Relaxed crystal structures

Ba2HgO2Cl2 (C2/m), relaxed in HSEsol:
{"group": "C2/m", "cell": {"a": 11.884, "b": 4.159, "c": 7.913, "beta": 120.86}, "sites": [["Ba", "4i", 0.1906, 0, 0.7459], ["Hg", "2a", 0, 0, 0], ["O", "4i", 0.1839, 0, 0.0683], ["Cl", "4i", 0.4252, 0, 0.6347]]}

Sr2CdO2Cl2 (C2/m), relaxed in HSEsol:
{"group": "C2/m", "cell": {"a": 12.142, "b": 3.922, "c": 7.284, "beta": 121.81}, "sites": [["Sr", "4i", 0.1993, 0, 0.7544], ["Cd", "2a", 0, 0, 0], ["O", "4i", 0.1826, 0, 0.0681], ["Cl", "4i", 0.4229, 0, 0.6389]]}

Ba2ZnO2I2 (C2/m), relaxed in HSEsol:
{"group": "C2/m", "cell": {"a": 12.051, "b": 4.325, "c": 8.578, "beta": 122.91}, "sites": [["Ba", "4i", 0.2034, 0, 0.7825], ["Zn", "2a", 0, 0, 0], ["O", "4i", 0.1669, 0, 0.0566], ["I", "4i", 0.4287, 0, 0.6515]]}

Ba2ZnO2Cl2 (C2/m), relaxed in HSEsol:
{"group": "C2/m", "cell": {"a": 11.54, "b": 4.11, "c": 7.716, "beta": 120.88}, "sites": [["Ba", "4i", 0.1934, 0, 0.748], ["Zn", "2a", 0, 0, 0], ["O", "4i", 0.171, 0, 0.064], ["Cl", "4i", 0.4335, 0, 0.6536]]}

Ba2HgO2I2 (C2/m), relaxed in HSEsol:
{"group": "C2/m", "cell": {"a": 12.339, "b": 4.355, "c": 8.756, "beta": 122.89}, "sites": [["Ba", "4i", 0.1993, 0, 0.7787], ["Hg", "2a", 0, 0, 0], ["O", "4i", 0.1805, 0, 0.0605], ["I", "4i", 0.4236, 0, 0.6401]]}

Pb2HgO2Cl2 (C2/m), relaxed in HSEsol:
{"group": "C2/m", "cell": {"a": 11.753, "b": 3.879, "c": 7.9, "beta": 123.27}, "sites": [["Pb", "4i", 0.179, 0, 0.759], ["Hg", "2a", 0, 0, 0], ["O", "4i", 0.191, 0, 0.062], ["Cl", "4i", 0.4424, 0, 0.6704]]}

Sr2CdO2I2 (C2/m), relaxed in HSEsol:
{"group": "C2/m", "cell": {"a": 12.24, "b": 4.126, "c": 8.296, "beta": 122.89}, "sites": [["Sr", "4i", 0.2016, 0, 0.7903], ["Cd", "2a", 0, 0, 0], ["O", "4i", 0.1865, 0, 0.0679], ["I", "4i", 0.4258, 0, 0.6502]]}
